Relaxed surfaces of BaCrAs (P4/nmm)

Miller indices refer to the conventional cell with roughly a = 4.4 Å, c = 7.9 Å. A slab's termination, or an adsorbate's site, needn't be the most stable one. Unless it was free, the lattice is the bulk crystal's, which may come from another functional.

A (001) slab (4 As, 4 Ba and 4 Cr atoms), relaxed in r2SCAN+rVV10:
12
Lattice="4.501 0 0 0 4.501 0 0 0 28.2863" pbc="T T F"
Ba 1.125 1.125 7.831
As 3.376 3.376 8.931
Cr 3.376 1.125 10.361
Cr 1.125 3.376 10.361
As 1.125 1.125 11.821
Ba 3.376 3.376 12.835
Ba 1.125 1.125 15.452
As 3.376 3.376 16.466
Cr 3.376 1.125 17.926
Cr 1.125 3.376 17.926
As 1.125 1.125 19.355
Ba 3.376 3.376 20.455
